Relaxed structures from a DFT study of gaseous PdS; name: palladium monosulfide

They can include metastable forms and fragments. An ion may have rearranged or come apart. Learned potentials proposed many of the starting structures.

The neutral form of PdS (1 Pd and 1 S atoms, triplet), relaxed in ωB97X-D3(BJ):
2
pbc="F F F"
Pd 0.823 -0.258 -0.597
S -0.823 0.258 0.597

The cation of PdS (1 Pd and 1 S atoms, charge +1, quartet), relaxed in ωB97X-D3(BJ):
2
pbc="F F F"
Pd 0.84 -0.254 -0.604
S -0.84 0.254 0.604

The anion of PdS (1 Pd and 1 S atoms, charge -1, doublet), relaxed in ωB97X-D3(BJ):
2
pbc="F F F"
Pd 0.847 -0.256 -0.609
S -0.847 0.256 0.609
